Relaxed structures from a DFT study of the intrinsic stacking fault on (111) in a random fcc Cu0.833Al0.167 alloy

They can include metastable forms and reference structures, such as a clean host or a free molecule. Learned potentials proposed many of the starting structures, and made any amorphous part.

The alloy (Al12Cu60), relaxed in r2SCAN:
72
Lattice="7.6934 -4.4418 0 0 8.8835 0 -1.2822 0.7403 12.5544" pbc="T T T"
Al 3.73 -0.715 0.972
Cu 1.322 3.681 1.049
Cu 6.4 -0.738 1.073
Cu 0.011 1.491 1.083
Cu 2.529 1.492 1.06
Cu 5.094 1.455 1.1
Cu 3.864 3.665 1.07
Cu 6.415 3.67 1.113
Cu 0.03 5.915 1.075
Cu 2.593 5.887 1.089
Al 5.178 5.857 1.062
Cu 1.238 8.149 1.087
Cu 3.859 -2.212 3.149
Al 0.134 4.408 3.108
Cu 6.435 -2.213 3.179
Cu 0 0 3.172
Cu 2.546 0.009 3.154
Al 5.074 -0.003 3.173
Cu 1.307 2.197 3.172
Cu 3.834 2.244 3.15
Cu 6.422 2.193 3.182
Cu 2.62 4.445 3.17
Cu 5.152 4.452 3.165
Cu 1.3 6.681 3.162
Cu 2.564 -1.452 5.233
Cu 1.27 0.75 5.235
Cu 3.833 0.785 5.237
Cu 3.847 5.245 5.247
Cu 6.424 -3.664 5.251
Cu 5.15 -1.436 5.281
Al 6.491 0.777 5.316
Cu 0.027 2.974 5.273
Cu 2.546 2.985 5.251
Al 5.077 3.064 5.254
Cu 1.324 5.219 5.253
Cu 0.009 7.435 5.26
Cu 5.125 -2.942 7.322
Al 3.765 -0.732 7.344
Cu 0.006 1.44 7.337
Cu 2.512 1.485 7.305
Cu 5.131 1.46 7.332
Cu 3.827 3.712 7.346
Cu 6.413 3.692 7.339
Cu 2.56 5.92 7.338
Cu 1.252 8.129 7.333
Cu 1.307 3.717 7.352
Cu 0.015 5.924 7.395
Al 6.501 -0.806 7.458
Cu 3.838 -2.211 9.444
Cu 2.513 -0.028 9.438
Cu 5.127 -0.02 9.448
Al 3.746 2.142 9.38
Cu 1.238 2.234 9.417
Cu 2.557 4.447 9.431
Al 5.147 4.519 9.386
Cu 1.283 6.648 9.43
Cu -0.004 8.871 9.419
Cu 6.429 -2.228 9.489
Cu 6.362 2.234 9.469
Cu 0.01 4.464 9.485
Cu 5.147 -1.483 11.534
Cu 3.832 0.713 11.515
Cu 6.425 0.735 11.547
Cu 1.23 0.771 11.484
Cu 2.531 2.937 11.523
Cu -0.012 2.968 11.531
Cu 1.317 5.157 11.533
Cu 3.854 5.153 11.517
Cu 6.398 5.164 11.549
Al 0.09 7.387 11.535
Cu 2.605 7.371 11.515
Al 5.073 2.919 11.64

The alloy (Al12Cu60), relaxed in r2SCAN:
72
Lattice="7.6934 -4.4418 0 0 8.8835 0 0 -1.4806 12.5695" pbc="T T T"
Al 6.443 -3.817 1.003
Al 5.045 -1.411 0.989
Cu 1.299 0.712 1.037
Cu 3.824 0.779 1.05
Cu 2.562 2.976 1.031
Cu 3.851 5.185 1.049
Cu 2.551 -1.491 1.067
Cu 7.659 -1.515 1.099
Cu 6.411 0.723 1.103
Cu 5.085 2.952 1.085
Cu 1.287 5.146 1.083
Cu 0.038 7.354 1.067
Cu 5.106 0.025 3.139
Al 1.411 2.196 3.101
Cu 6.432 2.243 3.141
Cu 3.827 -2.212 3.152
Al 6.344 -2.217 3.211
Cu 0.02 0.001 3.153
Cu 2.57 -0.031 3.161
Cu 3.894 2.236 3.168
Cu 0.017 4.417 3.191
Cu 5.146 4.447 3.158
Cu 2.597 4.453 3.153
Cu 1.285 6.644 3.16
Cu 2.553 -1.474 5.236
Cu 5.112 -1.426 5.247
Cu 3.824 0.766 5.246
Al 6.365 0.853 5.239
Cu 5.133 3.024 5.246
Cu 3.852 5.208 5.234
Cu 0.017 7.439 5.238
Cu 6.439 -3.663 5.275
Cu 1.305 0.752 5.263
Al 0.087 3.007 5.33
Cu 2.608 2.995 5.257
Cu 1.298 5.216 5.258
Al 5.053 -2.945 7.333
Cu 1.287 -0.778 7.334
Cu 6.414 -0.753 7.334
Cu 3.791 -0.731 7.305
Cu 5.115 1.494 7.335
Cu 3.847 3.7 7.342
Cu 6.414 3.725 7.319
Cu 0.005 5.914 7.338
Cu 2.54 5.907 7.328
Cu 2.588 1.494 7.356
Cu 1.299 3.706 7.4
Al 0.093 1.421 7.46
Cu 3.801 -2.245 9.429
Cu 6.409 -2.243 9.448
Al 5.029 -0.065 9.368
Cu 2.517 0.003 9.436
Cu 3.834 2.229 9.43
Al 6.426 2.302 9.38
Cu 2.563 4.426 9.427
Cu 5.12 4.46 9.446
Cu 1.293 6.647 9.414
Cu 0.018 -0.005 9.496
Cu 7.639 0.012 9.474
Cu 1.287 2.237 9.502
Cu 2.568 -1.479 11.522
Cu 5.118 -1.491 11.492
Cu 3.81 0.73 11.516
Cu 2.583 2.936 11.535
Cu 5.117 2.941 11.508
Al 1.37 5.145 11.532
Cu 3.866 5.163 11.499
Cu 0.03 7.358 11.507
Cu 6.417 -3.716 11.551
Cu 1.276 0.733 11.555
Al 6.348 0.702 11.645
Cu 0.003 2.939 11.568

The alloy (Al12Cu60), relaxed in r2SCAN:
72
Lattice="7.6934 -4.4418 0 0 8.8835 0 1.2822 0.7403 12.5542" pbc="T T T"
Al 5.04 -1.455 1.001
Cu 3.835 0.755 1.048
Cu 2.575 2.944 1.026
Cu 3.848 5.17 1.043
Cu 7.663 -1.495 1.075
Cu 1.296 0.745 1.067
Cu 6.396 0.707 1.117
Cu 5.099 2.943 1.089
Cu 7.719 2.918 1.076
Al 6.45 5.095 1.065
Cu 1.292 5.16 1.064
Cu 2.54 7.409 1.066
Cu 3.837 -0.741 3.147
Cu 2.606 1.455 3.143
Al 1.38 3.628 3.087
Cu 2.575 5.934 3.139
Cu 5.123 5.927 3.129
Cu 7.706 -2.964 3.179
Cu 5.133 1.501 3.169
Cu 7.718 1.485 3.159
Cu 3.87 3.708 3.15
Cu 6.4 3.696 3.158
Cu 1.292 8.157 3.153
Al 6.373 -0.729 3.25
Cu 3.856 0.745 5.239
Cu 1.318 0.771 5.249
Al 7.656 3.08 5.247
Al 1.347 5.221 5.237
Cu 3.872 5.206 5.247
Cu 6.398 5.24 5.24
Cu 2.575 7.429 5.246
Cu 5.108 -1.474 5.258
Cu 7.734 -1.438 5.269
Cu 6.417 0.803 5.257
Cu 2.592 2.963 5.258
Cu 5.11 2.997 5.254
Cu 7.695 -2.935 7.314
Cu 3.816 -0.75 7.337
Al 6.328 -0.727 7.336
Cu 2.578 1.451 7.344
Cu 5.08 1.495 7.309
Cu 7.711 1.468 7.321
Cu 6.401 3.719 7.337
Cu 5.123 5.916 7.343
Cu 1.294 8.144 7.334
Al 1.375 3.65 7.431
Cu 3.871 3.716 7.355
Cu 2.574 5.927 7.361
Cu 6.397 -2.204 9.439
Cu 2.576 -0.01 9.416
Cu 5.079 -0.02 9.428
Cu 7.69 -0.018 9.437
Cu 3.806 2.228 9.437
Al 6.32 2.152 9.365
Cu 5.12 4.447 9.426
Al 7.714 4.53 9.375
Cu 3.837 6.641 9.413
Cu 1.299 2.224 9.488
Cu 2.566 4.464 9.48
Cu 1.228 6.678 9.459
Cu 5.139 -1.498 11.483
Cu 7.698 -1.501 11.536
Cu 1.309 0.705 11.522
Cu 6.4 0.721 11.491
Cu 3.841 0.751 11.526
Cu 5.106 2.95 11.513
Cu 2.561 2.961 11.539
Cu 1.283 5.168 11.549
Cu 3.868 5.153 11.527
Cu 6.41 5.162 11.512
Al 2.648 7.375 11.515
Al 7.635 2.922 11.636

The alloy (Al12Cu60), relaxed in r2SCAN:
72
Lattice="7.6934 -4.4418 0 0 8.8835 0 -1.2822 0.7403 12.5628" pbc="T T T"
Al 5.038 -1.459 0.974
Cu 3.835 0.753 1.043
Cu 2.585 2.943 1.018
Cu 1.3 5.16 1.049
Cu 1.299 0.737 1.064
Cu 6.401 0.706 1.096
Cu -0.015 2.947 1.066
Cu 5.108 2.939 1.089
Al 6.457 5.098 1.054
Cu 3.853 5.166 1.052
Cu 0.027 7.352 1.08
Cu 2.543 7.402 1.068
Cu 5.154 -2.963 3.131
Cu 1.302 -0.743 3.15
Cu 3.847 -0.736 3.141
Cu 2.606 1.455 3.131
Al 1.432 3.662 3.085
Cu 2.59 5.938 3.143
Al 6.375 -0.751 3.186
Cu 0.034 1.476 3.164
Cu 5.138 1.49 3.16
Cu 3.911 3.705 3.154
Cu 6.449 3.699 3.155
Cu 0.028 5.893 3.165
Cu 3.855 -2.2 5.216
Cu 2.559 0.024 5.211
Cu 0.017 0.05 5.238
Cu 1.319 2.239 5.229
Cu 3.851 2.221 5.24
Cu 2.639 4.454 5.231
Cu 5.153 4.496 5.236
Cu 1.299 6.708 5.244
Cu 6.437 -2.188 5.262
Cu 5.152 0.01 5.273
Al 6.389 2.315 5.253
Al 0.145 4.467 5.313
Cu 5.103 -2.928 7.309
Al 3.724 -0.735 7.324
Cu -0.019 1.475 7.345
Cu 2.499 1.48 7.307
Cu 5.109 1.465 7.337
Cu 3.847 3.698 7.32
Cu 6.401 3.723 7.339
Cu 2.546 5.901 7.323
Cu 1.228 8.149 7.334
Al 6.437 -0.759 7.438
Cu 1.304 3.7 7.372
Cu -0.021 5.941 7.363
Cu 3.814 -2.202 9.427
Cu 2.501 -0.017 9.435
Cu 1.225 2.227 9.447
Al 3.737 2.165 9.359
Cu 2.551 4.452 9.431
Al 5.13 4.537 9.378
Cu 1.264 6.646 9.407
Cu -0.006 8.88 9.423
Cu 6.413 -2.209 9.48
Cu 5.105 -0.014 9.451
Cu 6.348 2.243 9.462
Cu -0.01 4.465 9.474
Cu 5.126 -1.496 11.533
Cu 3.831 0.732 11.494
Cu 6.411 0.73 11.548
Cu 1.274 0.752 11.53
Cu -0.011 2.962 11.541
Cu 2.54 2.952 11.512
Cu 1.299 5.157 11.522
Cu 3.839 5.171 11.516
Cu 6.433 5.155 11.519
Al 0.081 7.382 11.516
Cu 2.567 7.382 11.481
Al 5.068 2.931 11.632

The alloy (Al12Cu60), relaxed in r2SCAN:
72
Lattice="7.6934 -4.4418 0 0 8.8835 0 0 -1.4806 12.5678" pbc="T T T"
Al 6.456 -3.78 1.037
Al 5.031 -1.457 0.963
Cu 3.829 0.762 1.043
Cu 2.572 2.947 1.03
Cu 1.289 5.164 1.042
Cu 3.85 5.169 1.035
Cu 2.54 -1.479 1.063
Cu 7.673 -1.487 1.056
Cu 1.299 0.737 1.06
Cu 6.395 0.713 1.096
Cu 5.097 2.95 1.093
Cu 0.029 7.36 1.086
Cu 5.139 -2.969 3.116
Cu 3.835 -0.729 3.133
Cu 2.591 1.455 3.147
Al 1.399 3.665 3.094
Cu 2.572 5.934 3.127
Al 6.353 -0.754 3.172
Cu 1.295 -0.746 3.155
Cu 0.027 1.471 3.152
Cu 5.123 1.501 3.155
Cu 3.882 3.715 3.152
Cu 6.433 3.704 3.152
Cu 0.01 5.894 3.171
Cu 3.827 -2.209 5.181
Cu 6.443 -2.213 5.242
Cu 0.024 0.033 5.232
Cu 2.567 0.012 5.225
Cu 5.124 0.034 5.242
Cu 1.306 2.226 5.249
Cu 3.831 2.241 5.234
Cu 2.587 4.469 5.232
Cu 5.122 4.497 5.232
Cu 1.284 6.693 5.239
Al 6.364 2.325 5.263
Al 0.065 4.473 5.319
Al 5.049 -1.562 7.241
Cu 6.413 -3.72 7.332
Cu 2.544 -1.49 7.309
Cu 1.316 0.711 7.33
Cu 3.837 0.742 7.322
Cu 2.58 2.946 7.332
Cu 5.095 2.982 7.331
Cu 3.806 5.156 7.319
Cu 0.021 7.426 7.322
Cu 6.398 0.725 7.361
Al 0.082 2.882 7.445
Cu 1.278 5.183 7.372
Cu 3.818 -2.242 9.406
Cu 6.378 -2.226 9.427
Cu 0.021 0.046 9.437
Cu 2.529 0.011 9.444
Al 5.033 -0.019 9.428
Cu 3.837 2.232 9.425
Al 6.442 2.337 9.376
Cu 2.553 4.419 9.416
Cu 5.104 4.464 9.418
Cu 1.301 6.682 9.416
Cu 7.641 0.037 9.485
Cu 1.294 2.221 9.485
Cu 6.415 -3.717 11.521
Cu 2.579 -1.468 11.527
Cu 5.125 -1.488 11.495
Cu 1.279 0.737 11.549
Cu 3.823 0.745 11.53
Cu 2.579 2.936 11.534
Cu 0 2.952 11.539
Cu 5.128 2.954 11.502
Al 1.375 5.17 11.514
Cu 3.857 5.163 11.479
Cu 0.034 7.391 11.509
Al 6.363 0.731 11.657

The alloy (Al12Cu60), relaxed in r2SCAN:
72
Lattice="7.6934 -4.4418 0 0 8.8835 0 1.2822 0.7403 12.5534" pbc="T T T"
Al 5.03 -1.456 0.967
Cu 3.833 0.757 1.038
Cu 2.586 2.938 1.03
Cu 1.294 5.154 1.048
Cu 3.843 5.17 1.041
Cu 7.679 -1.496 1.063
Cu 1.298 0.734 1.074
Cu 6.401 0.716 1.082
Cu 5.111 2.946 1.07
Cu 7.713 2.906 1.082
Al 6.459 5.109 1.053
Cu 2.537 7.405 1.074
Cu 3.834 -0.728 3.141
Cu 2.594 1.456 3.146
Cu 5.125 1.508 3.135
Al 1.41 3.666 3.09
Cu 3.893 3.719 3.146
Cu 6.437 3.707 3.146
Cu 2.578 5.942 3.135
Cu 5.137 5.928 3.125
Cu 7.718 -2.96 3.174
Al 6.358 -0.744 3.167
Cu 7.713 1.452 3.167
Cu 1.289 8.141 3.157
Cu 2.555 0.013 5.226
Cu 5.118 0.047 5.23
Cu 3.829 2.247 5.226
Al 6.365 2.323 5.24
Cu 2.606 4.481 5.232
Cu 5.13 4.502 5.226
Cu 7.709 4.478 5.235
Cu 1.291 6.699 5.245
Cu 3.844 6.689 5.215
Cu 6.426 -2.179 5.264
Al 7.772 0.033 5.302
Cu 1.308 2.233 5.26
Al 5.046 -1.468 7.324
Cu 1.289 0.697 7.333
Cu 6.418 0.727 7.321
Cu 3.803 0.757 7.299
Cu 2.586 2.971 7.331
Cu 5.104 2.966 7.324
Cu 7.697 2.96 7.328
Cu 3.839 5.179 7.321
Cu 6.406 5.207 7.297
Cu 2.531 7.39 7.318
Al 7.784 -1.549 7.442
Cu 1.306 5.183 7.364
Al 6.381 3.789 9.342
Cu 6.416 -0.75 9.422
Cu 3.79 -0.737 9.399
Al 5.061 1.42 9.407
Cu 2.523 1.483 9.42
Cu 7.673 1.489 9.423
Cu 3.823 3.696 9.415
Cu 2.559 5.911 9.423
Cu 5.096 5.945 9.422
Cu 1.261 8.121 9.443
Cu 7.693 -2.968 9.473
Cu 1.296 3.718 9.471
Cu 5.132 -1.492 11.47
Cu 7.702 -1.503 11.524
Cu 1.312 0.706 11.528
Cu 3.851 0.743 11.526
Cu 6.417 0.729 11.487
Cu 2.564 2.942 11.532
Cu 5.12 2.96 11.483
Cu 3.844 5.141 11.515
Cu 1.281 5.167 11.529
Cu 6.394 5.171 11.51
Al 2.649 7.377 11.52
Al 7.652 2.938 11.577

The alloy (Al12Cu60), relaxed in r2SCAN:
72
Lattice="7.6902 -4.4399 0 0 8.8799 0 -1.2817 0.74 12.5511" pbc="T T T"
Al 5.25 -2.97 1.012
Al 2.513 5.893 0.979
Cu 3.858 -0.776 1.073
Cu 1.295 -0.745 1.102
Cu 6.433 -0.719 1.055
Cu 0.066 1.494 1.093
Cu 2.598 1.456 1.084
Cu 5.12 1.464 1.064
Cu 1.3 3.688 1.085
Cu 3.855 3.688 1.053
Cu 6.398 3.667 1.09
Cu -0.025 5.925 1.078
Cu 5.104 0.027 3.122
Cu 3.811 2.251 3.143
Cu 0 4.424 3.145
Cu 5.116 4.475 3.141
Cu 6.421 -2.189 3.165
Cu -0.029 0.038 3.172
Cu 2.54 0.023 3.176
Cu 1.289 2.228 3.172
Cu 6.34 2.23 3.162
Cu 2.545 4.489 3.157
Al 1.15 6.696 3.226
Al 3.885 -2.164 3.251
Al 6.39 0.646 5.182
Cu 3.819 0.754 5.239
Cu 2.518 2.958 5.236
Al 5.063 3.032 5.233
Cu 6.401 -3.674 5.257
Cu 5.114 -1.483 5.292
Cu 1.26 0.732 5.258
Cu 0.011 2.926 5.25
Cu 1.254 5.172 5.296
Cu 3.821 5.191 5.262
Cu -0.064 7.412 5.287
Cu 2.526 7.418 5.272
Cu 5.161 -2.948 7.343
Cu 6.431 -0.75 7.344
Cu 3.851 -0.719 7.345
Cu 0.013 1.479 7.342
Cu 2.543 1.466 7.324
Cu 5.119 1.483 7.308
Cu 3.806 3.662 7.325
Cu 6.4 3.729 7.346
Cu 1.277 -0.732 7.352
Cu 1.279 3.694 7.359
Al 2.651 5.928 7.361
Al -0.035 5.952 7.414
Cu 6.436 -2.258 9.444
Cu 2.557 -0.004 9.429
Al 5.139 -0.005 9.436
Cu 1.294 2.201 9.418
Cu 3.821 2.185 9.411
Cu 0.006 4.428 9.443
Cu 2.549 4.415 9.439
Al 5.073 4.397 9.374
Cu 1.303 6.662 9.443
Cu 0.002 8.867 9.44
Cu 3.857 -2.214 9.458
Cu 6.404 2.219 9.453
Cu 2.604 -1.478 11.522
Cu 5.199 -1.47 11.521
Cu 1.307 0.726 11.521
Cu 3.862 0.73 11.525
Cu 6.444 0.767 11.538
Cu 2.599 2.927 11.522
Cu 5.117 2.94 11.526
Al 0.085 3.013 11.538
Cu 1.32 5.188 11.491
Cu 3.856 5.155 11.501
Cu 0.014 7.399 11.507
Al 6.416 5.125 11.604

The alloy (Al12Cu60), relaxed in r2SCAN:
72
Lattice="7.6902 -4.4399 0 0 8.8799 0 0 -1.48 12.5586" pbc="T T T"
Cu 2.567 -1.437 1.041
Cu 5.128 -1.442 1.041
Cu 1.324 0.747 1.042
Al 3.779 5.24 0.973
Al 6.498 -3.643 1.085
Cu 3.853 0.773 1.058
Cu 6.383 0.766 1.053
Cu 0.009 3.012 1.083
Cu 2.58 2.986 1.09
Cu 5.127 3.018 1.084
Cu 1.252 5.203 1.079
Cu 0.008 7.393 1.058
Cu 3.809 -2.255 3.137
Cu 6.366 -2.218 3.139
Cu 5.078 -0.01 3.137
Cu 1.276 2.171 3.134
Cu 6.393 2.215 3.141
Cu 0.015 -0.006 3.16
Cu 2.56 -0.026 3.154
Cu 7.613 0.01 3.155
Cu 3.825 2.204 3.18
Al 2.422 4.406 3.226
Cu 1.256 6.671 3.165
Al 5.155 4.405 3.265
Al 7.671 -1.584 5.173
Cu 2.541 -1.503 5.248
Cu 5.088 -1.492 5.237
Cu 1.286 0.689 5.248
Cu 3.794 0.709 5.249
Al 6.334 0.79 5.232
Cu 6.396 -3.722 5.282
Cu 2.533 2.927 5.305
Cu 5.097 2.941 5.281
Cu 7.68 2.967 5.251
Cu 1.216 5.178 5.279
Cu 3.808 5.177 5.251
Cu 5.139 -2.951 7.337
Cu 3.826 -0.762 7.325
Cu 1.298 -0.746 7.332
Cu 6.397 -0.746 7.306
Cu 5.086 1.432 7.336
Cu 0.026 1.467 7.342
Cu 7.676 1.501 7.336
Cu 6.448 3.709 7.34
Cu 2.566 5.918 7.324
Cu 2.561 1.47 7.365
Al 1.241 3.735 7.411
Al 3.935 3.705 7.366
Cu 3.845 -2.215 9.409
Al 6.42 -2.223 9.435
Cu 0.033 -0.031 9.441
Cu 2.576 -0.002 9.421
Cu 5.103 -0.023 9.426
Al 6.359 2.182 9.362
Cu 2.589 4.444 9.435
Cu 1.307 6.637 9.403
Cu 7.688 0.003 9.461
Cu 1.289 2.219 9.45
Cu 3.838 2.211 9.461
Cu 5.148 4.449 9.463
Cu 6.47 -3.683 11.544
Cu 2.623 -1.463 11.497
Cu 5.148 -1.463 11.52
Cu 6.417 0.738 11.528
Cu 3.895 0.756 11.54
Cu 0.01 2.995 11.546
Cu 2.597 2.99 11.502
Cu 5.191 2.982 11.534
Cu 1.34 5.152 11.526
Cu 3.886 5.222 11.491
Al 0.105 7.306 11.505
Al 1.362 0.822 11.551

The alloy (Al12Cu60), relaxed in r2SCAN:
72
Lattice="7.6902 -4.4399 0 0 8.8799 0 1.2817 0.74 12.5589" pbc="T T T"
Al 3.801 5.153 0.95
Cu 1.328 0.755 1.044
Cu 2.581 7.42 1.032
Cu 5.145 -1.504 1.08
Cu 7.702 -1.453 1.076
Cu 3.868 0.736 1.054
Cu 6.397 0.733 1.062
Cu 2.584 2.947 1.071
Cu 7.707 2.925 1.06
Cu 5.136 2.954 1.063
Cu 1.268 5.171 1.06
Al 6.506 5.168 1.089
Cu 2.577 1.504 3.143
Cu 5.094 1.508 3.141
Cu 6.388 3.704 3.145
Cu 3.822 3.762 3.14
Al 2.464 5.987 3.141
Cu 1.269 8.186 3.127
Cu 7.72 -2.947 3.16
Cu 3.831 -0.702 3.153
Cu 6.396 -0.698 3.168
Cu 7.639 1.477 3.155
Cu 1.266 3.689 3.151
Al 5.171 5.975 3.271
Cu 1.287 0.75 5.239
Cu 2.531 2.928 5.249
Cu 5.053 2.98 5.231
Al 7.63 3.022 5.226
Cu 2.517 7.406 5.244
Cu 7.623 -1.527 5.252
Cu 5.092 -1.431 5.271
Cu 3.815 0.752 5.252
Cu 6.339 0.778 5.256
Al 1.16 5.037 5.268
Cu 3.764 5.2 5.266
Cu 6.384 5.176 5.263
Cu 7.724 -2.96 7.326
Cu 3.851 -0.73 7.331
Cu 6.415 -0.713 7.345
Cu 2.574 1.481 7.341
Cu 5.095 1.481 7.337
Cu 7.666 1.495 7.341
Cu 3.826 3.708 7.34
Cu 6.359 3.66 7.322
Al 5.211 5.931 7.338
Cu 1.282 8.163 7.321
Cu 1.284 3.67 7.368
Al 2.519 5.958 7.399
Al 7.643 4.386 9.344
Cu 6.426 -2.221 9.448
Cu 2.593 -0.03 9.401
Cu 5.127 -0.001 9.428
Cu 1.303 2.174 9.445
Cu 3.852 2.219 9.414
Cu 6.383 2.187 9.439
Cu 2.569 4.431 9.438
Cu 5.119 4.42 9.437
Cu 3.878 6.655 9.425
Al 7.7 -0.014 9.453
Cu 1.289 6.657 9.463
Cu 5.174 -1.468 11.501
Al 1.391 0.624 11.5
Cu 3.904 0.746 11.502
Cu 6.433 0.724 11.546
Cu 7.706 2.935 11.53
Al 2.636 3.026 11.533
Cu 5.175 2.955 11.533
Cu 1.294 5.194 11.547
Cu 3.879 5.188 11.478
Cu 6.476 5.172 11.505
Cu 2.629 7.355 11.524
Cu 7.747 -1.5 11.555

The alloy (Al12Cu60), relaxed in r2SCAN:
72
Lattice="7.6902 -4.4399 0 0 8.8799 0 -1.2817 0.74 12.5627" pbc="T T T"
Cu 5.138 -1.505 1.05
Cu 3.86 0.724 1.048
Cu 6.396 0.736 1.047
Al 3.781 5.159 0.967
Al 6.496 -3.694 1.076
Cu 2.563 -1.474 1.053
Cu 1.32 0.74 1.05
Cu 2.591 2.934 1.064
Cu 0.016 2.99 1.061
Cu 5.135 2.96 1.054
Cu 1.26 5.175 1.068
Cu 0.005 7.377 1.06
Cu 3.814 -0.717 3.132
Cu 6.385 -0.709 3.124
Cu 2.557 1.483 3.136
Cu 5.075 1.5 3.108
Cu 1.283 3.68 3.127
Cu 3.826 3.749 3.142
Cu 6.39 3.741 3.138
Cu -0.078 5.93 3.142
Cu 1.244 -0.705 3.153
Cu 0.019 1.511 3.159
Al 2.421 5.968 3.217
Al 5.153 -2.897 3.263
Cu -0.02 0.027 5.245
Cu 2.538 -0.006 5.228
Cu 5.111 0.004 5.228
Cu 1.3 2.192 5.244
Cu 3.794 2.198 5.213
Al 6.299 2.292 5.18
Al 0.02 4.354 5.193
Cu 2.555 4.423 5.244
Cu 3.806 -2.184 5.253
Cu 6.414 -2.22 5.279
Cu 5.086 4.469 5.272
Cu 1.191 6.659 5.303
Cu 5.155 -2.934 7.326
Cu 1.3 -0.739 7.339
Cu 3.852 -0.714 7.332
Cu 6.416 -0.74 7.335
Cu 0.015 1.48 7.348
Cu 2.55 1.465 7.333
Cu 5.098 1.499 7.324
Cu 1.27 3.694 7.344
Cu 3.811 3.654 7.309
Cu 6.413 3.72 7.315
Al 2.647 5.913 7.34
Al -0.061 5.947 7.447
Al 5.076 4.4 9.333
Cu 6.431 -2.256 9.443
Cu 3.859 -2.217 9.443
Cu 2.565 0 9.432
Al 5.134 -0.009 9.431
Cu 1.292 2.203 9.424
Cu 3.821 2.19 9.436
Cu 0.006 4.42 9.439
Cu 2.554 4.417 9.441
Cu 1.315 6.654 9.439
Cu 0.03 8.846 9.406
Cu 6.407 2.227 9.477
Cu 2.601 -1.468 11.503
Cu 5.18 -1.492 11.539
Cu 1.335 0.739 11.513
Cu 3.87 0.73 11.538
Cu 6.419 0.753 11.539
Cu 2.611 2.95 11.529
Cu 5.138 2.944 11.529
Al 0.071 3.023 11.534
Al 6.512 5.068 11.494
Cu 1.308 5.187 11.49
Cu 3.902 5.181 11.508
Cu 0.06 7.356 11.538

The alloy (Al12Cu60), relaxed in r2SCAN:
72
Lattice="7.6902 -4.4399 0 0 8.8799 0 0 -1.48 12.5567" pbc="T T T"
Cu 2.557 -1.475 1.05
Cu 5.127 -1.505 1.042
Cu 6.391 0.74 1.042
Al 3.779 5.154 0.963
Al 6.49 -3.692 1.085
Cu 1.318 0.747 1.056
Cu 3.862 0.725 1.055
Cu 2.586 2.931 1.068
Cu 0.014 2.988 1.056
Cu 5.138 2.958 1.056
Cu 1.257 5.176 1.06
Cu 0.001 7.375 1.057
Cu 1.245 -0.702 3.148
Cu 3.809 -0.712 3.138
Cu 6.375 -0.711 3.101
Cu 2.563 1.492 3.148
Cu 5.082 1.518 3.121
Cu 7.609 1.493 3.139
Cu 1.28 3.685 3.126
Cu 3.818 3.756 3.15
Cu 0.012 1.515 3.165
Cu 6.392 3.732 3.152
Al 2.419 5.964 3.211
Al 5.147 -2.89 3.26
Cu 7.687 -4.414 5.244
Al 7.67 -0.101 5.155
Cu 2.542 0.002 5.229
Cu 5.093 0.01 5.203
Cu 1.298 2.191 5.238
Cu 3.806 2.225 5.221
Al 6.34 2.285 5.244
Cu 3.798 -2.191 5.256
Cu 6.398 -2.233 5.284
Cu 2.534 4.44 5.28
Cu 5.102 4.455 5.257
Cu 1.211 6.678 5.28
Cu 6.446 -3.719 7.349
Cu 2.558 -1.462 7.334
Cu 5.121 -1.466 7.319
Cu 1.3 0.739 7.326
Cu 3.837 0.735 7.311
Cu 6.398 0.701 7.274
Cu 0.013 2.941 7.323
Cu 5.104 2.943 7.326
Cu 2.571 2.957 7.336
Al 3.925 5.188 7.35
Cu 0.002 7.427 7.347
Al 1.238 5.192 7.398
Al 6.376 2.162 9.338
Cu 3.847 -2.213 9.436
Al 6.408 -2.237 9.425
Cu 0.028 -0.03 9.445
Cu 2.579 0.003 9.416
Cu 5.109 -0.025 9.422
Cu 1.293 2.222 9.405
Cu 3.834 2.203 9.43
Cu 0.004 4.409 9.438
Cu 2.585 4.436 9.422
Cu 5.139 4.408 9.444
Cu 1.317 6.656 9.435
Cu 6.455 -3.716 11.53
Cu 2.62 -1.47 11.523
Cu 5.149 -1.489 11.532
Cu 3.897 0.738 11.528
Cu 6.428 0.715 11.507
Al 1.354 0.811 11.517
Cu 5.188 2.948 11.514
Cu 0.007 2.971 11.53
Cu 2.589 2.967 11.48
Cu 1.335 5.139 11.52
Cu 3.874 5.188 11.496
Al 0.099 7.299 11.502
